Relaxed structures from a DFT study of the reaction Cl* + H* → HCl(g) (recombinative desorption) at neighbouring atoms of two dimers in one row (Si-Cl and Si-H) on otherwise clean Si(001)-2×1, with one Sb atom as the first atom's partner in its dimer

They can include metastable forms and reference structures, such as a clean host or a free molecule. Learned potentials proposed many of the starting structures, and made any amorphous part.

A slab (ClH33SbSi111, net moment 1 μB), relaxed in r2SCAN+rVV10 with the first 64 atoms held:
146
Lattice="15.3748 0 0 0 15.3748 0 0 0 22.5" pbc="T T F"
H 1.922 0.789 6
H 5.766 0.789 6
H 9.609 0.789 6
H 13.453 0.789 6
H 1.922 3.055 6
H 5.766 3.055 6
H 9.609 3.055 6
H 13.453 3.055 6
H 1.922 4.633 6
H 5.766 4.633 6
H 9.609 4.633 6
H 13.453 4.633 6
H 1.922 6.899 6
H 5.766 6.899 6
H 9.609 6.899 6
H 13.453 6.899 6
H 1.922 8.476 6
H 5.766 8.476 6
H 9.609 8.476 6
H 13.453 8.476 6
H 1.922 10.742 6
H 5.766 10.742 6
H 9.609 10.742 6
H 13.453 10.742 6
H 1.922 12.32 6
H 5.766 12.32 6
H 9.609 12.32 6
H 13.453 12.32 6
H 1.922 14.586 6
H 5.766 14.586 6
H 9.609 14.586 6
H 13.453 14.586 6
Si 1.922 1.922 6.968
Si 5.766 1.922 6.968
Si 9.609 1.922 6.968
Si 13.453 1.922 6.968
Si 1.922 5.766 6.968
Si 5.766 5.766 6.968
Si 9.609 5.766 6.968
Si 13.453 5.766 6.968
Si 1.922 9.609 6.968
Si 5.766 9.609 6.968
Si 9.609 9.609 6.968
Si 13.453 9.609 6.968
Si 1.922 13.453 6.968
Si 5.766 13.453 6.968
Si 9.609 13.453 6.968
Si 13.453 13.453 6.968
Si 0 1.922 8.327
Si 3.844 1.922 8.327
Si 7.687 1.922 8.327
Si 11.531 1.922 8.327
Si 0 5.766 8.327
Si 3.844 5.766 8.327
Si 7.687 5.766 8.327
Si 11.531 5.766 8.327
Si 0 9.609 8.327
Si 3.844 9.609 8.327
Si 7.687 9.609 8.327
Si 11.531 9.609 8.327
Si 0 13.453 8.327
Si 3.844 13.453 8.327
Si 7.687 13.453 8.327
Si 11.531 13.453 8.327
Si 3.865 0 9.687
Si 7.628 -0.001 9.686
Si 11.543 0.001 9.687
Si 15.317 0.002 9.677
Si 3.901 3.841 9.678
Si 7.671 3.843 9.686
Si 11.586 3.845 9.689
Si 15.353 3.844 9.687
Si 3.863 7.687 9.684
Si 7.635 7.689 9.683
Si 11.559 7.688 9.68
Si 15.317 7.686 9.68
Si 3.903 11.532 9.678
Si 7.668 11.531 9.685
Si 11.582 11.529 9.687
Si 15.357 11.531 9.685
Si 1.894 0.001 10.938
Si 1.95 3.844 10.94
Si 1.894 7.686 10.941
Si 9.597 7.7 10.938
Si 1.952 11.531 10.94
Si 9.631 3.854 10.958
Si 9.628 11.525 10.955
Si 9.579 15.373 10.956
Si 13.432 0.009 11.128
Si 5.787 3.832 11.13
Si 13.475 3.846 11.147
Si 5.744 7.687 11.135
Si 13.435 7.68 11.139
Si 5.785 11.538 11.134
Si 13.475 11.529 11.136
Si 5.742 15.371 11.146
Si 1.922 1.921 12.266
Si 9.606 1.926 12.283
Si 1.923 5.764 12.269
Si 9.644 5.79 12.262
Si 1.925 9.609 12.267
Si 9.613 9.604 12.276
Si 9.575 13.446 12.275
Si 1.925 13.454 12.266
Si 5.749 5.754 12.526
Si 5.757 9.612 12.534
Si 13.467 9.605 12.54
Si 13.476 13.462 12.526
Si 5.766 1.92 12.554
Si 13.456 1.919 12.551
Si 13.448 5.765 12.561
Si 5.774 13.452 12.557
Si 7.794 5.779 13.739
Si 0.109 1.813 13.804
Si 7.787 1.799 13.826
Si 3.736 2.028 13.803
Si 11.43 2.018 13.81
Si 3.738 5.654 13.805
Si 11.406 5.688 13.793
Si 0.107 5.871 13.804
Si 0.112 9.497 13.803
Si 7.795 9.62 13.759
Si 11.429 9.62 13.759
Si 3.74 9.718 13.801
Si 3.741 13.346 13.8
Si 11.446 13.435 13.757
Si 7.804 13.507 13.809
Si 0.113 13.563 13.802
Si 10.495 0.025 14.546
Si 0.993 3.843 14.538
Si 8.73 3.798 14.542
Si 2.863 7.687 14.539
Si 0.99 11.529 14.534
Si 2.853 15.373 14.536
Si 10.77 11.537 14.928
Si 8.37 7.691 14.984
Si 8.374 11.545 14.99
Si 10.945 3.849 15.229
Si 0.629 0 15.266
Si 3.217 3.84 15.265
Si 0.636 7.684 15.263
Si 3.214 11.532 15.258
Si 8.279 15.344 15.255
Sb 10.988 7.675 15.439
H 7.865 11.513 16.39
Cl 7.376 7.672 16.815

A slab (ClH33SbSi111, net moment 1 μB), relaxed in r2SCAN+rVV10 with the first 64 atoms held:
146
Lattice="15.3748 0 0 0 15.3748 0 0 0 22.5" pbc="T T F"
H 1.922 0.789 6
H 5.766 0.789 6
H 9.609 0.789 6
H 13.453 0.789 6
H 1.922 3.055 6
H 5.766 3.055 6
H 9.609 3.055 6
H 13.453 3.055 6
H 1.922 4.633 6
H 5.766 4.633 6
H 9.609 4.633 6
H 13.453 4.633 6
H 1.922 6.899 6
H 5.766 6.899 6
H 9.609 6.899 6
H 13.453 6.899 6
H 1.922 8.476 6
H 5.766 8.476 6
H 9.609 8.476 6
H 13.453 8.476 6
H 1.922 10.742 6
H 5.766 10.742 6
H 9.609 10.742 6
H 13.453 10.742 6
H 1.922 12.32 6
H 5.766 12.32 6
H 9.609 12.32 6
H 13.453 12.32 6
H 1.922 14.586 6
H 5.766 14.586 6
H 9.609 14.586 6
H 13.453 14.586 6
Si 1.922 1.922 6.968
Si 5.766 1.922 6.968
Si 9.609 1.922 6.968
Si 13.453 1.922 6.968
Si 1.922 5.766 6.968
Si 5.766 5.766 6.968
Si 9.609 5.766 6.968
Si 13.453 5.766 6.968
Si 1.922 9.609 6.968
Si 5.766 9.609 6.968
Si 9.609 9.609 6.968
Si 13.453 9.609 6.968
Si 1.922 13.453 6.968
Si 5.766 13.453 6.968
Si 9.609 13.453 6.968
Si 13.453 13.453 6.968
Si 0 1.922 8.327
Si 3.844 1.922 8.327
Si 7.687 1.922 8.327
Si 11.531 1.922 8.327
Si 0 5.766 8.327
Si 3.844 5.766 8.327
Si 7.687 5.766 8.327
Si 11.531 5.766 8.327
Si 0 9.609 8.327
Si 3.844 9.609 8.327
Si 7.687 9.609 8.327
Si 11.531 9.609 8.327
Si 0 13.453 8.327
Si 3.844 13.453 8.327
Si 7.687 13.453 8.327
Si 11.531 13.453 8.327
Si 3.904 0.002 9.678
Si 7.673 0.001 9.686
Si 11.587 -0.001 9.688
Si 15.356 0 9.686
Si 3.864 3.843 9.686
Si 7.63 3.845 9.688
Si 11.543 3.842 9.687
Si 15.315 3.842 9.679
Si 3.902 7.686 9.679
Si 7.658 7.688 9.678
Si 11.584 7.689 9.684
Si 15.357 7.687 9.685
Si 3.863 11.532 9.683
Si 7.64 11.53 9.688
Si 11.555 11.53 9.683
Si 15.317 11.532 9.679
Si 1.951 0 10.939
Si 1.893 3.844 10.939
Si 1.951 7.686 10.942
Si 9.621 7.696 10.934
Si 1.895 11.53 10.94
Si 9.582 3.852 10.96
Si 9.599 11.519 10.954
Si 9.634 15.371 10.958
Si 5.789 0.01 11.131
Si 5.741 3.845 11.145
Si 13.428 3.834 11.132
Si 5.783 7.681 11.135
Si 13.476 7.687 11.137
Si 5.744 11.531 11.134
Si 13.434 11.537 11.135
Si 13.479 15.372 11.144
Si 1.923 1.922 12.265
Si 9.608 1.923 12.288
Si 1.924 5.764 12.269
Si 9.579 5.79 12.26
Si 1.925 9.609 12.268
Si 9.611 9.598 12.272
Si 9.641 13.439 12.273
Si 1.923 13.453 12.266
Si 13.47 5.755 12.532
Si 5.756 9.606 12.533
Si 13.468 9.612 12.538
Si 5.752 13.464 12.529
Si 5.767 1.923 12.555
Si 13.456 1.92 12.552
Si 5.771 5.764 12.556
Si 13.453 13.454 12.554
Si 11.422 5.778 13.735
Si 3.736 1.817 13.802
Si 11.435 1.797 13.82
Si 0.11 2.027 13.803
Si 7.788 2.041 13.828
Si 0.11 5.652 13.805
Si 7.812 5.697 13.793
Si 3.741 5.875 13.805
Si 3.74 9.499 13.803
Si 7.796 9.622 13.756
Si 11.428 9.615 13.753
Si 0.111 9.719 13.802
Si 0.109 13.344 13.801
Si 7.787 13.426 13.756
Si 11.424 13.526 13.802
Si 3.737 13.565 13.801
Si 8.719 0.036 14.547
Si 2.853 3.847 14.539
Si 10.503 3.793 14.532
Si 0.99 7.686 14.532
Si 2.86 11.532 14.534
Si 0.995 15.372 14.535
Si 10.824 11.553 14.904
Si 8.312 7.675 14.968
Si 8.437 11.527 14.995
Si 10.934 15.353 15.248
Si 3.218 0.003 15.262
Si 0.629 3.839 15.266
Si 8.293 3.872 15.251
Si 3.211 7.687 15.262
Si 0.636 11.532 15.261
Sb 10.942 7.681 15.447
H 7.889 11.542 16.38
Cl 7.361 7.712 16.82

A slab (H32SbSi111, net moment 1 μB), relaxed in r2SCAN+rVV10 with the first 64 atoms held:
144
Lattice="15.3748 0 0 0 15.3748 0 0 0 22.5" pbc="T T F"
H 1.922 0.789 6
H 5.766 0.789 6
H 9.609 0.789 6
H 13.453 0.789 6
H 1.922 3.055 6
H 5.766 3.055 6
H 9.609 3.055 6
H 13.453 3.055 6
H 1.922 4.633 6
H 5.766 4.633 6
H 9.609 4.633 6
H 13.453 4.633 6
H 1.922 6.899 6
H 5.766 6.899 6
H 9.609 6.899 6
H 13.453 6.899 6
H 1.922 8.476 6
H 5.766 8.476 6
H 9.609 8.476 6
H 13.453 8.476 6
H 1.922 10.742 6
H 5.766 10.742 6
H 9.609 10.742 6
H 13.453 10.742 6
H 1.922 12.32 6
H 5.766 12.32 6
H 9.609 12.32 6
H 13.453 12.32 6
H 1.922 14.586 6
H 5.766 14.586 6
H 9.609 14.586 6
H 13.453 14.586 6
Si 1.922 1.922 6.968
Si 5.766 1.922 6.968
Si 9.609 1.922 6.968
Si 13.453 1.922 6.968
Si 1.922 5.766 6.968
Si 5.766 5.766 6.968
Si 9.609 5.766 6.968
Si 13.453 5.766 6.968
Si 1.922 9.609 6.968
Si 5.766 9.609 6.968
Si 9.609 9.609 6.968
Si 13.453 9.609 6.968
Si 1.922 13.453 6.968
Si 5.766 13.453 6.968
Si 9.609 13.453 6.968
Si 13.453 13.453 6.968
Si 0 1.922 8.327
Si 3.844 1.922 8.327
Si 7.687 1.922 8.327
Si 11.531 1.922 8.327
Si 0 5.766 8.327
Si 3.844 5.766 8.327
Si 7.687 5.766 8.327
Si 11.531 5.766 8.327
Si 0 9.609 8.327
Si 3.844 9.609 8.327
Si 7.687 9.609 8.327
Si 11.531 9.609 8.327
Si 0 13.453 8.327
Si 3.844 13.453 8.327
Si 7.687 13.453 8.327
Si 11.531 13.453 8.327
Si 3.91 0 9.681
Si 7.674 0 9.685
Si 11.598 0 9.68
Si 15.36 0 9.686
Si 3.863 3.843 9.684
Si 7.634 3.844 9.69
Si 11.545 3.843 9.687
Si 15.314 3.841 9.679
Si 3.904 7.687 9.682
Si 7.657 7.687 9.678
Si 11.584 7.687 9.683
Si 15.355 7.687 9.685
Si 3.863 11.532 9.684
Si 7.633 11.531 9.689
Si 11.545 11.532 9.687
Si 15.314 11.534 9.679
Si 1.956 0 10.94
Si 9.645 0 10.938
Si 1.892 3.843 10.939
Si 1.95 7.688 10.94
Si 9.62 7.688 10.93
Si 1.892 11.532 10.939
Si 9.586 3.85 10.964
Si 9.586 11.524 10.964
Si 5.795 0 11.139
Si 13.484 0 11.142
Si 5.74 3.842 11.141
Si 13.428 3.835 11.133
Si 5.786 7.688 11.143
Si 13.474 7.688 11.137
Si 5.74 11.532 11.141
Si 13.428 11.54 11.133
Si 1.922 1.922 12.267
Si 9.616 1.916 12.275
Si 1.919 5.764 12.265
Si 9.572 5.789 12.27
Si 1.919 9.61 12.266
Si 9.572 9.586 12.27
Si 1.922 13.453 12.266
Si 9.616 13.459 12.274
Si 5.764 1.919 12.548
Si 5.762 5.762 12.548
Si 13.465 5.757 12.535
Si 5.762 9.612 12.547
Si 13.465 9.619 12.534
Si 5.764 13.456 12.549
Si 13.453 1.919 12.553
Si 13.453 13.456 12.554
Si 11.418 5.782 13.741
Si 11.417 9.595 13.741
Si 3.737 1.815 13.803
Si 11.43 1.786 13.817
Si 0.108 2.027 13.804
Si 7.791 2.013 13.802
Si 0.107 5.653 13.804
Si 7.791 5.691 13.793
Si 3.734 5.873 13.799
Si 3.735 9.503 13.798
Si 0.106 9.72 13.803
Si 7.791 9.684 13.793
Si 0.108 13.346 13.803
Si 7.791 13.36 13.802
Si 3.737 13.562 13.803
Si 11.43 13.589 13.818
Si 0.994 -0.001 14.538
Si 8.689 -0.001 14.545
Si 2.851 3.844 14.535
Si 10.507 3.789 14.517
Si 0.986 7.687 14.533
Si 2.852 11.532 14.535
Si 10.505 11.587 14.518
Si 8.298 7.687 14.903
Si 8.298 3.848 15.219
Si 8.296 11.526 15.221
Si 3.218 0.001 15.262
Si 10.913 0 15.296
Si 0.627 3.84 15.265
Si 3.209 7.688 15.255
Si 0.628 11.533 15.265
Sb 10.886 7.688 15.454

A slab (H32SbSi111, net moment 1 μB), relaxed in r2SCAN+rVV10 with the first 64 atoms held:
144
Lattice="15.3748 0 0 0 15.3748 0 0 0 22.5" pbc="T T F"
H 1.922 0.789 6
H 5.766 0.789 6
H 9.609 0.789 6
H 13.453 0.789 6
H 1.922 3.055 6
H 5.766 3.055 6
H 9.609 3.055 6
H 13.453 3.055 6
H 1.922 4.633 6
H 5.766 4.633 6
H 9.609 4.633 6
H 13.453 4.633 6
H 1.922 6.899 6
H 5.766 6.899 6
H 9.609 6.899 6
H 13.453 6.899 6
H 1.922 8.476 6
H 5.766 8.476 6
H 9.609 8.476 6
H 13.453 8.476 6
H 1.922 10.742 6
H 5.766 10.742 6
H 9.609 10.742 6
H 13.453 10.742 6
H 1.922 12.32 6
H 5.766 12.32 6
H 9.609 12.32 6
H 13.453 12.32 6
H 1.922 14.586 6
H 5.766 14.586 6
H 9.609 14.586 6
H 13.453 14.586 6
Si 1.922 1.922 6.968
Si 5.766 1.922 6.968
Si 9.609 1.922 6.968
Si 13.453 1.922 6.968
Si 1.922 5.766 6.968
Si 5.766 5.766 6.968
Si 9.609 5.766 6.968
Si 13.453 5.766 6.968
Si 1.922 9.609 6.968
Si 5.766 9.609 6.968
Si 9.609 9.609 6.968
Si 13.453 9.609 6.968
Si 1.922 13.453 6.968
Si 5.766 13.453 6.968
Si 9.609 13.453 6.968
Si 13.453 13.453 6.968
Si 0 1.922 8.327
Si 3.844 1.922 8.327
Si 7.687 1.922 8.327
Si 11.531 1.922 8.327
Si 0 5.766 8.327
Si 3.844 5.766 8.327
Si 7.687 5.766 8.327
Si 11.531 5.766 8.327
Si 0 9.609 8.327
Si 3.844 9.609 8.327
Si 7.687 9.609 8.327
Si 11.531 9.609 8.327
Si 0 13.453 8.327
Si 3.844 13.453 8.327
Si 7.687 13.453 8.327
Si 11.531 13.453 8.327
Si 3.864 0 9.686
Si 7.627 0.001 9.68
Si 11.551 0.003 9.679
Si 15.319 0.002 9.675
Si 3.902 3.841 9.678
Si 7.674 3.842 9.687
Si 11.587 3.845 9.688
Si 15.354 3.843 9.686
Si 3.862 7.687 9.685
Si 7.634 7.688 9.683
Si 11.554 7.687 9.681
Si 15.314 7.686 9.68
Si 3.905 11.532 9.681
Si 7.672 11.53 9.69
Si 11.573 11.528 9.695
Si 15.353 11.532 9.686
Si 1.894 0.001 10.939
Si 9.585 0.002 10.933
Si 1.95 3.843 10.939
Si 1.892 7.686 10.94
Si 9.591 7.69 10.94
Si 1.95 11.532 10.939
Si 9.635 3.851 10.96
Si 9.622 11.516 10.979
Si 5.741 -0.001 11.143
Si 13.434 0.01 11.125
Si 5.789 3.834 11.129
Si 13.477 3.846 11.144
Si 5.743 7.687 11.137
Si 13.432 7.679 11.138
Si 5.789 11.539 11.14
Si 13.471 11.53 11.139
Si 1.923 1.922 12.266
Si 9.606 1.916 12.273
Si 1.92 5.764 12.267
Si 9.641 5.783 12.269
Si 1.92 9.609 12.265
Si 9.609 9.584 12.298
Si 1.924 13.454 12.266
Si 9.577 13.464 12.265
Si 13.457 1.918 12.547
Si 5.747 5.755 12.527
Si 5.749 9.61 12.54
Si 13.465 9.604 12.542
Si 13.476 13.468 12.527
Si 5.767 1.922 12.552
Si 13.446 5.763 12.559
Si 5.771 13.459 12.558
Si 0.108 1.813 13.802
Si 7.792 1.803 13.815
Si 3.737 2.029 13.802
Si 11.431 2.024 13.805
Si 3.734 5.654 13.803
Si 11.408 5.68 13.79
Si 7.784 5.783 13.754
Si 0.104 5.871 13.802
Si 0.109 9.498 13.802
Si 7.774 9.579 13.787
Si 11.434 9.596 13.77
Si 3.731 9.72 13.802
Si 3.739 13.348 13.802
Si 11.442 13.463 13.752
Si 0.112 13.566 13.802
Si 7.801 13.567 13.804
Si 2.851 0 14.536
Si 0.991 3.843 14.536
Si 8.729 3.804 14.531
Si 2.856 7.686 14.536
Si 0.987 11.531 14.533
Si 10.486 0.046 14.552
Si 8.455 11.56 14.806
Si 10.755 11.542 14.864
Si 8.392 7.668 14.996
Si 10.945 3.847 15.23
Si 0.628 0.002 15.266
Si 8.27 -0.001 15.286
Si 3.215 3.841 15.264
Si 0.632 7.684 15.26
Si 3.21 11.534 15.26
Sb 11.005 7.657 15.452
